Relaxed crystal structures

TaReO6 (R3), relaxed in r2SCAN+rVV10:
{"group": "R3", "cell": {"a": 5.187, "c": 13.294}, "sites": [["Ta", "3a", 0, 0, 0.008], ["Re", "3a", 0, 0, 0.504], ["O", "9b", 0.4104, 0.9922, 0.2396], ["O", "9b", 0.5935, 0.0131, 0.745]]}

TaReO6 (R-3), relaxed in r2SCAN+rVV10:
{"group": "R-3", "cell": {"a": 5.167, "c": 13.224}, "sites": [["Ta", "3a", 0, 0, 0], ["Re", "3b", 0, 0, 0.5], ["O", "18f", 0.4071, 0.9898, 0.2475]]}

TaReO6 (C2), relaxed in r2SCAN+rVV10:
{"group": "I2", "cell": {"a": 5.266, "b": 5.449, "c": 7.37, "beta": 89.88}, "sites": [["Ta", "2a", 0, 0.03, 0], ["Re", "2b", 0.5, 0.5209, 0], ["O", "4c", 0.0873, -0.0114, 0.2585], ["O", "4c", 0.2593, 0.2501, 0.955], ["O", "4c", 0.2555, 0.7349, 0.9551]]}

TaReO6 (C2/m), relaxed in r2SCAN+rVV10:
{"group": "I2/m", "cell": {"a": 5.212, "b": 5.397, "c": 7.39, "beta": 90.07}, "sites": [["Ta", "2a", 0, 0, 0], ["Re", "2c", 0.5, 0.5, 0], ["O", "4i", 0.0933, 0, 0.2576], ["O", "8j", 0.2574, 0.2574, 0.9529]]}

TaReO6 (Cm), relaxed in r2SCAN+rVV10:
{"group": "Im", "cell": {"a": 5.355, "b": 7.574, "c": 5.346, "beta": 89.9}, "sites": [["Ta", "2a", 0.036, 0, 0], ["Re", "2a", 0.5262, 0, 0.5122], ["O", "4b", -0.0085, 0.2585, 0.0054], ["O", "2a", 0.3038, 0, 0.2145], ["O", "2a", 0.7872, 0, 0.3082], ["O", "2a", 0.6968, 0, 0.7953], ["O", "2a", 0.2105, 0, 0.6999]]}

TaNbO2N2 (P-1), relaxed in r2SCAN+rVV10:
{"group": "P-1", "cell": {"a": 4.963, "b": 5.031, "c": 5.18, "alpha": 90.14, "beta": 99.63, "gamma": 89.81}, "sites": [["Ta", "2i", 0.2913, 0.0465, 0.2168], ["Nb", "2i", 0.2947, 0.4535, 0.718], ["O", "2i", 0.0618, 0.324, 0.3466], ["O", "2i", 0.0619, 0.1739, 0.8476], ["N", "2i", 0.4433, 0.7563, 0.4781], ["N", "2i", 0.4438, 0.7451, 0.9776]]}

RhTaO4 (I41md), relaxed in r2SCAN+rVV10:
{"group": "I4_1md", "cell": {"a": 6.664, "c": 6.019}, "sites": [["Rh", "4a", 0, 0, 0], ["Ta", "4a", 0, 0, 0.513], ["O", "8b", 0, 0.2981, 0.9905], ["O", "8b", 0, 0.3027, 0.508]]}
